Relaxed structures: P63/mmc Pt2Si3(0001) on R-3m SrZrN2(10-14)

7 cells of Pt2Si3(0001) on 4 of SrZrN2(10-14), with [1-100] along [1-210]; the film is strained by +3.6% and −0.3% in the plane and −1.0% along its normal. The learned potential PET-MAD placed the film on the substrate, for up to three pairs of terminations. DFT then relaxed up to 6 Å on each side of the interface, with the rest of the substrate held and the rest of the film rigid, and the same atoms of each slab alone.

The interface (80 N, 28 Pt, 42 Si, 40 Sr and 40 Zr atoms), relaxed in r2SCAN+rVV10:
230
Lattice="-6.7395 0 0 -3.3697 -14.1523 0 0 0 48" pbc="T T F"
Sr -8.425 -7.417 6.881
Sr -5.055 -7.417 6.881
Sr -5.055 -0.341 6.881
Sr -1.685 -0.341 6.881
N -6.747 -12.402 7.103
N -3.377 -12.402 7.103
N -6.747 -5.326 7.103
N -3.377 -5.326 7.103
Zr -8.423 -10.961 7.312
Zr -5.053 -10.961 7.312
N -6.745 -9.385 7.321
N -3.376 -9.385 7.321
Zr -5.053 -3.885 7.312
Zr -1.683 -3.885 7.312
N -6.745 -2.309 7.321
N -3.376 -2.309 7.321
N -8.426 -10.841 9.392
N -5.057 -10.841 9.392
N -5.057 -3.765 9.392
N -1.687 -3.765 9.392
Zr -6.74 -9.233 9.514
Zr -3.371 -9.233 9.514
Zr -6.741 -2.157 9.514
Zr -3.371 -2.157 9.514
Sr -6.738 -12.877 9.553
Sr -3.368 -12.877 9.553
Sr -6.738 -5.801 9.553
Sr -3.368 -5.801 9.553
N -8.426 -7.775 9.677
N -5.056 -7.775 9.677
N -5.056 -0.699 9.677
N -1.687 -0.699 9.677
N -6.74 -9.219 11.807
N -3.37 -9.219 11.807
N -6.74 -2.143 11.807
N -3.37 -2.143 11.807
Sr -8.424 -11.233 11.969
Sr -5.055 -11.233 11.969
Zr -8.424 -7.695 11.969
Zr -5.055 -7.695 11.969
Sr -5.055 -4.157 11.969
Sr -1.685 -4.157 11.969
Zr -5.055 -0.619 11.969
Zr -1.685 -0.619 11.969
N -6.74 -13.247 12.13
N -3.37 -13.247 12.13
N -6.74 -6.171 12.13
N -3.37 -6.171 12.13
N -8.424 -7.614 14.245
N -5.055 -7.614 14.245
N -5.055 -0.538 14.245
N -1.685 -0.538 14.245
Zr -6.74 -13.166 14.406
Zr -3.37 -13.166 14.406
Sr -6.739 -9.628 14.406
Sr -3.37 -9.628 14.406
Zr -6.74 -6.09 14.406
Zr -3.37 -6.09 14.406
Sr -6.74 -2.552 14.406
Sr -3.37 -2.552 14.406
N -8.424 -11.642 14.567
N -5.055 -11.642 14.567
N -5.055 -4.566 14.567
N -1.685 -4.566 14.567
N -6.74 -13.086 16.682
N -3.37 -13.086 16.682
N -6.74 -6.009 16.682
N -3.37 -6.009 16.682
Zr -8.424 -11.562 16.843
Zr -5.055 -11.562 16.843
Sr -8.424 -8.024 16.843
Sr -5.055 -8.024 16.843
Zr -5.055 -4.486 16.843
Zr -1.685 -4.486 16.843
Sr -5.055 -0.947 16.843
Sr -1.685 -0.947 16.843
N -6.74 -10.038 17.005
N -3.37 -10.038 17.005
N -6.74 -2.961 17.005
N -3.37 -2.961 17.005
N -8.424 -11.481 19.12
N -5.055 -11.481 19.12
N -5.055 -4.405 19.12
N -1.685 -4.405 19.12
Sr -6.74 -13.495 19.281
Sr -3.37 -13.495 19.281
Zr -6.739 -9.957 19.281
Zr -3.37 -9.957 19.281
Sr -6.74 -6.419 19.281
Sr -3.37 -6.419 19.281
Zr -6.74 -2.881 19.281
Zr -3.37 -2.881 19.281
N -8.424 -8.433 19.442
N -5.055 -8.433 19.442
N -5.055 -1.357 19.442
N -1.685 -1.357 19.442
N -6.74 -9.876 21.557
N -3.37 -9.876 21.557
N -6.74 -2.8 21.557
N -3.37 -2.8 21.557
Sr -8.424 -11.89 21.718
Sr -5.055 -11.89 21.718
Zr -8.424 -8.352 21.718
Zr -5.055 -8.352 21.718
Sr -5.055 -4.814 21.718
Sr -1.685 -4.814 21.718
Zr -5.055 -1.276 21.718
Zr -1.685 -1.276 21.718
N -6.74 -13.904 21.88
N -3.37 -13.904 21.88
N -6.74 -6.828 21.88
N -3.37 -6.828 21.88
N -8.424 -8.271 23.995
N -5.055 -8.271 23.995
N -5.055 -1.195 23.995
N -1.685 -1.195 23.995
Zr -6.74 -13.824 24.156
Zr -3.37 -13.824 24.156
Sr -6.739 -10.286 24.156
Sr -3.37 -10.286 24.156
Zr -6.74 -6.747 24.156
Zr -3.37 -6.747 24.156
Sr -6.74 -3.209 24.156
Sr -3.37 -3.209 24.156
N -8.424 -12.3 24.317
N -5.055 -12.3 24.317
N -5.055 -5.223 24.317
N -1.685 -5.223 24.317
N -6.712 -13.708 26.438
N -3.406 -13.705 26.443
Zr -5.048 -12.279 26.469
N -3.409 -6.661 26.462
N -6.718 -6.638 26.483
Zr -5.056 -5.183 26.47
Zr -8.418 -12.288 26.558
Sr -8.419 -8.611 26.639
Zr -1.649 -5.132 26.604
Sr -5.047 -1.561 26.551
Sr -1.678 -1.522 26.631
Sr -5.073 -8.624 26.665
N -6.726 -3.621 26.742
N -3.399 -3.577 26.727
N -6.727 -10.695 26.794
N -3.429 -10.66 26.805
N -8.464 -12.117 28.7
N -1.768 -4.984 28.712
Zr -3.372 -3.487 28.826
Zr -6.805 -10.764 28.869
Zr -3.332 -10.704 28.91
Zr -6.695 -3.443 28.909
N -5.14 -2.036 28.901
N -5.02 -4.939 29.138
N -5.052 -12.106 29.185
N -5.079 -8.973 29.224
Sr -3.278 -6.917 29.152
N -1.691 -2.006 29.235
Sr -9.997 -14.121 29.283
N -8.387 -9.275 29.314
Sr -6.755 -6.839 29.359
Sr -3.42 -0.001 29.466
Si -5.079 -12.179 31.033
Si -4.969 -8.745 30.955
Si -4.973 -4.722 30.966
Si -1.73 -2.161 31.035
Si -8.269 -9.697 31.064
Pt -4.046 -2.604 31.712
Pt -7.334 -11.902 31.921
Pt -3.639 -10.454 31.944
Si -1.738 -6.109 31.987
Pt -7.108 -4.081 31.958
Pt -4.102 -6.678 32.055
Pt -0.881 -0.117 32.098
Pt -6.941 -8.114 32.183
Si -4.987 -0.288 32.179
Si -6.006 -10.154 33.127
Si -2.668 -8.3 33.149
Si -6.467 -2.01 33.122
Si -6.139 -5.892 33.337
Si -6.266 -13.676 33.46
Si -3.086 -3.576 33.653
Si -2.831 -11.835 33.75
Pt -4.234 -1.431 34.469
Pt -7.315 -11.629 34.719
Pt -3.994 -9.701 34.693
Pt -4.155 -5.493 34.706
Pt -0.86 -3.465 34.705
Pt -4.114 -13.632 34.772
Pt -7.547 -7.471 34.752
Si -8.445 -9.615 35.542
Si -5.166 -7.647 35.497
Si -5.255 -3.49 35.515
Si -1.947 -1.49 35.522
Si -8.538 -13.639 35.558
Si -5.112 -11.633 35.594
Si -1.872 -5.533 35.578
Si -4.09 -13.761 37.127
Si -7.46 -11.739 37.127
Si -4.09 -9.717 37.127
Si -7.46 -7.695 37.127
Si -4.09 -5.674 37.127
Si -7.46 -3.652 37.127
Si -4.09 -1.63 37.127
Pt -8.524 -13.792 37.926
Pt -5.154 -11.77 37.926
Pt -8.524 -9.749 37.926
Pt -5.154 -7.727 37.926
Pt -1.784 -5.705 37.926
Pt -5.154 -3.683 37.926
Pt -1.784 -1.661 37.926
Si -6.549 -13.216 39.526
Si -3.179 -11.194 39.526
Si -6.549 -9.172 39.526
Si -3.179 -7.151 39.526
Si -6.549 -5.129 39.526
Si -3.179 -3.107 39.526
Si -6.549 -1.085 39.526
Pt -8.854 -13.15 40.638
Pt -5.485 -11.128 40.638
Pt -8.854 -9.107 40.638
Pt -5.485 -7.085 40.638
Pt -2.115 -5.063 40.638
Pt -5.485 -3.041 40.638
Pt -2.115 -1.02 40.638
Si -4.393 -13.169 41.236
Si -7.762 -11.148 41.236
Si -4.393 -9.126 41.236
Si -7.762 -7.104 41.236
Si -4.393 -5.082 41.236
Si -1.023 -3.06 41.236
Si -4.393 -1.039 41.236

The strained slab of P63/mmc Pt2Si3(0001) alone (28 Pt and 42 Si atoms), relaxed in r2SCAN+rVV10:
70
Lattice="-6.7395 0 0 -3.3697 -14.1523 0 0 0 23.04" pbc="T T F"
Si -8.434 -14.097 6.592
Si -5.064 -12.076 6.592
Si -8.434 -10.054 6.592
Si -5.064 -8.032 6.592
Si -1.695 -6.01 6.592
Si -5.064 -3.989 6.592
Si -1.695 -1.967 6.592
Pt -3.972 -14.127 7.217
Pt -7.342 -12.105 7.217
Pt -3.972 -10.083 7.217
Pt -7.342 -8.062 7.217
Pt -3.972 -6.04 7.217
Pt -7.342 -4.018 7.217
Pt -3.972 -1.996 7.217
Si -6.272 -14.024 8.364
Si -2.902 -12.002 8.364
Si -6.272 -9.98 8.364
Si -2.902 -7.959 8.364
Si -6.272 -5.937 8.364
Si -2.902 -3.915 8.364
Si -6.272 -1.893 8.364
Pt -4.219 -13.465 9.905
Pt -7.589 -11.443 9.905
Pt -4.219 -9.421 9.905
Pt -7.589 -7.399 9.905
Pt -4.219 -5.378 9.905
Pt -0.85 -3.356 9.905
Pt -4.219 -1.334 9.905
Si -8.662 -13.507 10.733
Si -5.292 -11.485 10.733
Si -8.662 -9.463 10.733
Si -5.292 -7.441 10.733
Si -1.922 -5.42 10.733
Si -5.292 -3.398 10.733
Si -1.922 -1.376 10.733
Si -4.234 -13.601 12.311
Si -7.604 -11.579 12.311
Si -4.234 -9.558 12.311
Si -7.604 -7.536 12.311
Si -4.234 -5.514 12.311
Si -0.864 -3.492 12.311
Si -4.234 -1.471 12.311
Pt -8.668 -13.633 13.11
Pt -5.298 -11.611 13.11
Pt -8.668 -9.589 13.11
Pt -5.298 -7.567 13.11
Pt -1.928 -5.546 13.11
Pt -5.298 -3.524 13.11
Pt -1.928 -1.502 13.11
Si -6.693 -13.056 14.71
Si -3.324 -11.035 14.71
Si -6.693 -9.013 14.71
Si -3.324 -6.991 14.71
Si -6.693 -4.969 14.71
Si -3.324 -2.948 14.71
Si -6.693 -0.926 14.71
Pt -8.999 -12.99 15.821
Pt -5.629 -10.969 15.821
Pt -2.259 -8.947 15.821
Pt -5.629 -6.925 15.821
Pt -2.259 -4.904 15.821
Pt -5.629 -2.882 15.821
Pt -2.259 -0.86 15.821
Si -4.537 -13.01 16.42
Si -7.906 -10.988 16.42
Si -4.537 -8.966 16.42
Si -7.906 -6.944 16.42
Si -4.537 -4.923 16.42
Si -1.167 -2.901 16.42
Si -4.537 -0.879 16.42

The interface (80 N, 28 Pt, 42 Si, 40 Sr and 40 Zr atoms), relaxed in r2SCAN+rVV10:
230
Lattice="-6.7395 0 0 -3.3697 -14.1523 0 0 0 48" pbc="T T F"
Sr -8.425 -7.417 6.86
Sr -5.055 -7.417 6.86
Sr -5.055 -0.341 6.86
Sr -1.685 -0.341 6.86
N -6.747 -12.402 7.082
N -3.377 -12.402 7.082
N -6.747 -5.326 7.082
N -3.377 -5.326 7.082
Zr -8.423 -10.961 7.291
Zr -5.053 -10.961 7.291
N -6.745 -9.385 7.3
N -3.376 -9.385 7.3
Zr -5.053 -3.885 7.291
Zr -1.683 -3.885 7.291
N -6.745 -2.309 7.3
N -3.376 -2.309 7.3
N -8.426 -10.841 9.37
N -5.057 -10.841 9.37
N -5.057 -3.765 9.37
N -1.687 -3.765 9.37
Sr -6.738 -12.877 9.531
Sr -3.368 -12.877 9.531
Zr -6.74 -9.233 9.492
Zr -3.371 -9.233 9.492
Sr -6.738 -5.801 9.531
Sr -3.368 -5.801 9.531
Zr -6.741 -2.157 9.492
Zr -3.371 -2.157 9.492
N -8.426 -7.775 9.655
N -5.056 -7.775 9.655
N -5.056 -0.699 9.655
N -1.687 -0.699 9.655
N -6.74 -9.219 11.786
N -3.37 -9.219 11.786
N -6.74 -2.143 11.786
N -3.37 -2.143 11.786
Sr -8.424 -11.233 11.947
Sr -5.055 -11.233 11.947
Zr -8.424 -7.695 11.947
Zr -5.055 -7.695 11.947
Sr -5.055 -4.157 11.947
Sr -1.685 -4.157 11.947
Zr -5.055 -0.619 11.947
Zr -1.685 -0.619 11.947
N -6.74 -13.247 12.109
N -3.37 -13.247 12.109
N -6.74 -6.171 12.109
N -3.37 -6.171 12.109
N -8.424 -7.614 14.223
N -5.055 -7.614 14.223
N -5.055 -0.538 14.223
N -1.685 -0.538 14.223
Zr -6.74 -13.166 14.385
Zr -3.37 -13.166 14.385
Sr -6.739 -9.628 14.385
Sr -3.37 -9.628 14.385
Zr -6.74 -6.09 14.385
Zr -3.37 -6.09 14.385
Sr -6.74 -2.552 14.385
Sr -3.37 -2.552 14.385
N -8.424 -11.642 14.546
N -5.055 -11.642 14.546
N -5.055 -4.566 14.546
N -1.685 -4.566 14.546
N -6.74 -13.086 16.661
N -3.37 -13.086 16.661
N -6.74 -6.009 16.661
N -3.37 -6.009 16.661
Zr -8.424 -11.562 16.822
Zr -5.055 -11.562 16.822
Sr -8.424 -8.024 16.822
Sr -5.055 -8.024 16.822
Zr -5.055 -4.486 16.822
Zr -1.685 -4.486 16.822
Sr -5.055 -0.947 16.822
Sr -1.685 -0.947 16.822
N -6.74 -10.038 16.983
N -3.37 -10.038 16.983
N -6.74 -2.961 16.983
N -3.37 -2.961 16.983
N -8.424 -11.481 19.098
N -5.055 -11.481 19.098
N -5.055 -4.405 19.098
N -1.685 -4.405 19.098
Sr -6.74 -13.495 19.26
Sr -3.37 -13.495 19.26
Zr -6.739 -9.957 19.26
Zr -3.37 -9.957 19.26
Sr -6.74 -6.419 19.26
Sr -3.37 -6.419 19.26
Zr -6.74 -2.881 19.26
Zr -3.37 -2.881 19.26
N -8.424 -8.433 19.421
N -5.055 -8.433 19.421
N -5.055 -1.357 19.421
N -1.685 -1.357 19.421
N -6.74 -9.876 21.536
N -3.37 -9.876 21.536
N -6.74 -2.8 21.536
N -3.37 -2.8 21.536
Sr -8.424 -11.89 21.697
Sr -5.055 -11.89 21.697
Zr -8.424 -8.352 21.697
Zr -5.055 -8.352 21.697
Sr -5.055 -4.814 21.697
Sr -1.685 -4.814 21.697
Zr -5.055 -1.276 21.697
Zr -1.685 -1.276 21.697
N -6.74 -13.904 21.858
N -3.37 -13.904 21.858
N -6.74 -6.828 21.858
N -3.37 -6.828 21.858
N -8.424 -8.271 23.973
N -5.055 -8.271 23.973
N -5.055 -1.195 23.973
N -1.685 -1.195 23.973
Zr -6.74 -13.824 24.135
Zr -3.37 -13.824 24.135
Sr -6.739 -10.286 24.135
Sr -3.37 -10.286 24.135
Zr -6.74 -6.747 24.135
Zr -3.37 -6.747 24.135
Sr -6.74 -3.209 24.135
Sr -3.37 -3.209 24.135
N -8.424 -12.3 24.296
N -5.055 -12.3 24.296
N -5.055 -5.223 24.296
N -1.685 -5.223 24.296
N -6.755 -13.733 26.397
N -3.347 -13.73 26.399
N -6.751 -6.663 26.414
N -3.35 -6.653 26.427
Sr -1.666 -1.567 26.52
Zr -8.428 -12.28 26.551
Zr -5.053 -12.26 26.572
Sr -8.422 -8.661 26.59
Sr -5.044 -8.64 26.609
Zr -5.063 -5.168 26.608
Zr -1.695 -5.191 26.55
Sr -5.048 -1.564 26.577
N -6.744 -10.678 26.734
N -3.345 -10.681 26.732
N -6.719 -3.624 26.716
N -3.361 -3.62 26.719
N -5.08 -12.136 28.684
N -5.109 -5.095 28.804
Zr -6.749 -3.494 28.844
N -8.428 -12.144 28.858
Zr -6.701 -10.665 28.864
Zr -3.361 -10.62 28.86
N -1.685 -4.992 28.865
Zr -3.294 -3.439 28.861
N -1.702 -2.055 28.872
N -5.056 -2.02 29.016
Sr -6.699 -14.103 29.139
N -5.07 -9.206 29.076
N -8.484 -9.081 29.056
Sr -6.765 -7.069 29.132
Sr -3.394 -14.107 29.233
Sr -3.379 -6.933 29.175
Pt -8.453 -12.155 31.138
Pt -4.969 -9.801 31.239
Pt -1.593 -4.494 31.187
Pt -5.083 -2.088 31.18
Pt -8.597 -8.585 31.261
Pt -5.256 -5.709 31.398
Pt -1.712 -0.111 31.816
Si -4.038 -12.009 31.942
Si -0.66 -2.302 31.918
Si -7.161 -10.339 32.014
Si -3.795 -3.927 32.001
Si -4.054 -7.758 32.085
Si -7.486 -6.551 32.056
Si -4.104 -0.064 32.07
Si -8.502 -12.228 33.52
Si -5 -10.045 33.607
Si -8.474 -8.387 33.615
Si -1.642 -4.296 33.56
Si -5.167 -2.107 33.562
Si -5.141 -5.968 33.734
Si -1.726 -0.049 34.097
Pt -3.986 -12.111 34.436
Pt -7.3 -10.356 34.432
Pt -3.91 -4.024 34.441
Pt -0.688 -2.28 34.417
Pt -3.963 -8.031 34.474
Pt -7.435 -6.38 34.451
Pt -4.16 -0.113 34.473
Si -2.734 -9.877 35.747
Si -2.8 -1.766 35.828
Si -2.742 -5.769 35.878
Si -9.504 -13.787 35.976
Si -6.106 -11.78 36.03
Si -6.116 -7.754 35.994
Si -6.115 -3.673 35.978
Pt -7.208 -13.705 37.138
Pt -3.838 -11.684 37.138
Pt -7.208 -9.662 37.138
Pt -3.838 -7.64 37.138
Pt -7.208 -5.618 37.138
Pt -3.838 -3.596 37.138
Pt -0.468 -1.575 37.138
Si -4.917 -13.706 37.928
Si -8.287 -11.684 37.928
Si -4.917 -9.662 37.928
Si -8.287 -7.64 37.928
Si -4.917 -5.619 37.928
Si -1.548 -3.597 37.928
Si -4.917 -1.575 37.928
Si -7.205 -13.702 39.535
Si -3.835 -11.681 39.535
Si -7.205 -9.659 39.535
Si -3.835 -7.637 39.535
Si -7.205 -5.615 39.535
Si -3.835 -3.594 39.535
Si -0.465 -1.572 39.535
Pt -4.919 -13.703 40.428
Pt -8.289 -11.681 40.428
Pt -4.919 -9.659 40.428
Pt -8.289 -7.637 40.428
Pt -4.919 -5.616 40.428
Pt -1.549 -3.594 40.428
Pt -4.919 -1.572 40.428
Si -9.373 -13.703 41.178
Si -6.003 -11.681 41.178
Si -2.634 -9.659 41.178
Si -6.003 -7.638 41.178
Si -2.634 -5.616 41.178
Si -6.003 -3.594 41.178
Si -2.634 -1.572 41.178

The strained slab of P63/mmc Pt2Si3(0001) alone (28 Pt and 42 Si atoms), relaxed in r2SCAN+rVV10:
70
Lattice="-6.7395 0 0 -3.3697 -14.1523 0 0 0 23.04" pbc="T T F"
Pt -7.948 -12.152 6.625
Pt -4.578 -10.133 6.625
Pt -7.948 -8.109 6.625
Pt -4.577 -6.089 6.625
Pt -1.209 -4.067 6.625
Pt -4.577 -2.044 6.625
Pt -1.208 -0.024 6.625
Si -3.494 -12.156 7.197
Si -6.864 -10.132 7.197
Si -3.494 -8.112 7.197
Si -6.863 -6.089 7.197
Si -3.495 -4.067 7.197
Si -6.863 -2.047 7.197
Si -3.494 -0.023 7.197
Si -7.908 -12.214 8.953
Si -4.538 -10.193 8.953
Si -7.908 -8.17 8.953
Si -4.538 -6.149 8.953
Si -1.168 -4.127 8.953
Si -4.538 -2.105 8.953
Si -1.168 -0.084 8.953
Pt -3.444 -12.241 9.675
Pt -6.814 -10.219 9.675
Pt -3.444 -8.198 9.675
Pt -6.813 -6.175 9.675
Pt -3.444 -4.154 9.675
Pt -6.814 -2.132 9.675
Pt -3.444 -0.11 9.675
Si -9.147 -14.149 10.865
Si -5.777 -12.127 10.866
Si -2.407 -10.106 10.865
Si -5.777 -8.084 10.865
Si -2.407 -6.062 10.865
Si -5.777 -4.04 10.865
Si -2.407 -2.018 10.865
Pt -7.104 -13.668 12.355
Pt -3.734 -11.646 12.355
Pt -7.104 -9.624 12.355
Pt -3.734 -7.603 12.355
Pt -7.104 -5.581 12.355
Pt -3.734 -3.559 12.355
Pt -7.104 -1.537 12.355
Si -4.814 -13.668 13.145
Si -8.183 -11.646 13.145
Si -4.814 -9.625 13.145
Si -8.183 -7.603 13.145
Si -4.814 -5.581 13.145
Si -1.444 -3.559 13.145
Si -4.814 -1.538 13.145
Si -7.101 -13.665 14.751
Si -3.731 -11.643 14.751
Si -7.101 -9.621 14.751
Si -3.731 -7.6 14.751
Si -7.101 -5.578 14.751
Si -3.731 -3.556 14.751
Si -7.101 -1.534 14.751
Pt -4.815 -13.665 15.645
Pt -8.185 -11.643 15.645
Pt -4.815 -9.622 15.645
Pt -8.185 -7.6 15.645
Pt -4.815 -5.578 15.645
Pt -1.446 -3.556 15.645
Pt -4.815 -1.535 15.645
Si -9.269 -13.666 16.394
Si -5.9 -11.644 16.394
Si -2.53 -9.622 16.394
Si -5.9 -7.6 16.394
Si -2.53 -5.578 16.394
Si -5.9 -3.557 16.394
Si -2.53 -1.535 16.394

The interface (80 N, 28 Pt, 42 Si, 40 Sr and 40 Zr atoms), relaxed in r2SCAN+rVV10:
230
Lattice="-6.7395 0 0 -3.3697 -14.1523 0 0 0 48" pbc="T T F"
Sr -8.425 -7.417 6.846
Sr -5.055 -7.417 6.846
Sr -5.055 -0.341 6.846
Sr -1.685 -0.341 6.846
N -6.747 -12.402 7.067
N -3.377 -12.402 7.067
N -6.747 -5.326 7.067
N -3.377 -5.326 7.067
Zr -8.423 -10.961 7.276
Zr -5.053 -10.961 7.276
N -6.745 -9.385 7.285
N -3.376 -9.385 7.285
Zr -5.053 -3.885 7.276
Zr -1.683 -3.885 7.276
N -6.745 -2.309 7.285
N -3.376 -2.309 7.285
N -8.426 -10.841 9.356
N -5.057 -10.841 9.356
N -5.057 -3.765 9.356
N -1.687 -3.765 9.356
Sr -6.738 -12.877 9.517
Sr -3.368 -12.877 9.517
Zr -6.74 -9.233 9.478
Zr -3.371 -9.233 9.478
Sr -6.738 -5.801 9.517
Sr -3.368 -5.801 9.517
Zr -6.741 -2.157 9.478
Zr -3.371 -2.157 9.478
N -8.426 -7.775 9.641
N -5.056 -7.775 9.641
N -5.056 -0.699 9.641
N -1.687 -0.699 9.641
N -6.74 -9.219 11.772
N -3.37 -9.219 11.772
N -6.74 -2.143 11.772
N -3.37 -2.143 11.772
Sr -8.424 -11.233 11.933
Sr -5.055 -11.233 11.933
Zr -8.424 -7.695 11.933
Zr -5.055 -7.695 11.933
Sr -5.055 -4.157 11.933
Sr -1.685 -4.157 11.933
Zr -5.055 -0.619 11.933
Zr -1.685 -0.619 11.933
N -6.74 -13.247 12.094
N -3.37 -13.247 12.094
N -6.74 -6.171 12.094
N -3.37 -6.171 12.094
N -8.424 -7.614 14.209
N -5.055 -7.614 14.209
N -5.055 -0.538 14.209
N -1.685 -0.538 14.209
Zr -6.74 -13.166 14.37
Zr -3.37 -13.166 14.37
Sr -6.739 -9.628 14.37
Sr -3.37 -9.628 14.37
Zr -6.74 -6.09 14.37
Zr -3.37 -6.09 14.37
Sr -6.74 -2.552 14.37
Sr -3.37 -2.552 14.37
N -8.424 -11.642 14.532
N -5.055 -11.642 14.532
N -5.055 -4.566 14.532
N -1.685 -4.566 14.532
N -6.74 -13.086 16.647
N -3.37 -13.086 16.647
N -6.74 -6.009 16.647
N -3.37 -6.009 16.647
Zr -8.424 -11.562 16.808
Zr -5.055 -11.562 16.808
Sr -8.424 -8.024 16.808
Sr -5.055 -8.024 16.808
Zr -5.055 -4.486 16.808
Zr -1.685 -4.486 16.808
Sr -5.055 -0.947 16.808
Sr -1.685 -0.947 16.808
N -6.74 -10.038 16.969
N -3.37 -10.038 16.969
N -6.74 -2.961 16.969
N -3.37 -2.961 16.969
N -8.424 -11.481 19.084
N -5.055 -11.481 19.084
N -5.055 -4.405 19.084
N -1.685 -4.405 19.084
Sr -6.74 -13.495 19.245
Sr -3.37 -13.495 19.245
Zr -6.739 -9.957 19.245
Zr -3.37 -9.957 19.245
Sr -6.74 -6.419 19.245
Sr -3.37 -6.419 19.245
Zr -6.74 -2.881 19.245
Zr -3.37 -2.881 19.245
N -8.424 -8.433 19.407
N -5.055 -8.433 19.407
N -5.055 -1.357 19.407
N -1.685 -1.357 19.407
N -6.74 -9.876 21.521
N -3.37 -9.876 21.521
N -6.74 -2.8 21.521
N -3.37 -2.8 21.521
Sr -8.424 -11.89 21.683
Sr -5.055 -11.89 21.683
Zr -8.424 -8.352 21.683
Zr -5.055 -8.352 21.683
Sr -5.055 -4.814 21.683
Sr -1.685 -4.814 21.683
Zr -5.055 -1.276 21.683
Zr -1.685 -1.276 21.683
N -6.74 -13.904 21.844
N -3.37 -13.904 21.844
N -6.74 -6.828 21.844
N -3.37 -6.828 21.844
N -8.424 -8.271 23.959
N -5.055 -8.271 23.959
N -5.055 -1.195 23.959
N -1.685 -1.195 23.959
Zr -6.74 -13.824 24.12
Zr -3.37 -13.824 24.12
Sr -6.739 -10.286 24.12
Sr -3.37 -10.286 24.12
Zr -6.74 -6.747 24.12
Zr -3.37 -6.747 24.12
Sr -6.74 -3.209 24.12
Sr -3.37 -3.209 24.12
N -8.424 -12.3 24.282
N -5.055 -12.3 24.282
N -5.055 -5.223 24.282
N -1.685 -5.223 24.282
N -6.689 -13.725 26.413
N -3.41 -13.715 26.426
Zr -5.062 -12.273 26.398
N -6.755 -6.642 26.422
N -3.335 -6.638 26.418
Sr -5.059 -8.646 26.497
Zr -1.7 -5.181 26.454
Sr -5.051 -1.55 26.524
Zr -8.444 -12.225 26.587
Sr -8.426 -8.608 26.584
Zr -5.065 -5.181 26.556
N -6.711 -10.672 26.708
N -3.385 -10.703 26.712
Sr -1.675 -1.554 26.654
N -6.763 -3.623 26.785
N -3.288 -3.62 26.765
N -8.37 -12.07 28.673
N -5.025 -5.005 28.721
Zr -6.704 -10.556 28.819
Zr -3.416 -10.569 28.835
N -4.998 -9.155 28.835
Zr -6.594 -3.512 28.888
Zr -3.47 -3.519 28.919
N -5.017 -2.095 28.899
Sr -6.828 -14.031 29.148
Sr -3.461 -7.043 29.144
N -5.103 -12.015 29.242
Sr -3.366 -13.986 29.291
N -8.46 -9.153 29.261
Sr -6.728 -7.043 29.267
N -1.678 -5.066 29.28
N -1.661 -1.913 29.306
Si -5.143 -11.755 31.048
Si -8.498 -9.373 31.045
Si -1.756 -5.271 31.056
Si -1.743 -1.708 31.064
Si -5.257 -3.463 31.537
Si -8.507 -13.557 31.743
Si -5.128 -7.557 31.7
Pt -2.931 -11.408 32.095
Pt -6.301 -9.693 32.126
Pt -6.167 -13.669 32.218
Pt -2.783 -7.434 32.212
Pt -2.963 -3.479 32.179
Pt -6.345 -5.483 32.293
Pt -6.338 -1.437 32.314
Si -7.353 -11.629 33.107
Si -3.978 -9.486 33.091
Si -3.964 -13.479 33.172
Si -7.308 -7.629 33.157
Si -3.995 -5.504 33.159
Si -7.434 -3.476 33.174
Si -3.989 -1.469 33.154
Si -6.211 -9.735 34.645
Si -6.185 -13.742 34.724
Si -2.847 -11.609 34.656
Si -2.791 -7.606 34.71
Si -2.864 -3.596 34.699
Si -6.224 -5.632 34.759
Si -6.241 -1.566 34.775
Pt -7.29 -11.768 35.502
Pt -3.936 -9.637 35.501
Pt -7.231 -7.748 35.535
Pt -3.91 -5.651 35.543
Pt -7.303 -3.643 35.546
Pt -3.927 -1.625 35.539
Pt -3.898 -13.703 35.55
Si -8.607 -13.234 37.047
Si -5.237 -11.212 37.047
Si -8.607 -9.191 37.047
Si -5.237 -7.169 37.047
Si -1.867 -5.147 37.047
Si -5.237 -3.125 37.047
Si -1.867 -1.104 37.047
Pt -4.178 -13.138 38.215
Pt -7.548 -11.116 38.215
Pt -4.178 -9.094 38.215
Pt -7.548 -7.073 38.215
Pt -4.178 -5.051 38.215
Pt -0.808 -3.029 38.215
Pt -4.178 -1.007 38.215
Si -6.457 -13.159 38.917
Si -3.087 -11.138 38.917
Si -6.457 -9.116 38.917
Si -3.087 -7.094 38.917
Si -6.457 -5.072 38.917
Si -3.087 -3.051 38.917
Si -6.457 -1.029 38.917
Si -4.148 -13.245 40.706
Si -7.517 -11.224 40.706
Si -4.148 -9.202 40.706
Si -7.517 -7.18 40.706
Si -4.148 -5.158 40.706
Si -0.778 -3.136 40.706
Si -4.148 -1.115 40.706
Pt -6.435 -13.248 41.235
Pt -3.065 -11.226 41.235
Pt -6.435 -9.205 41.235
Pt -3.065 -7.183 41.235
Pt -6.435 -5.161 41.235
Pt -3.065 -3.139 41.235
Pt -6.435 -1.117 41.235
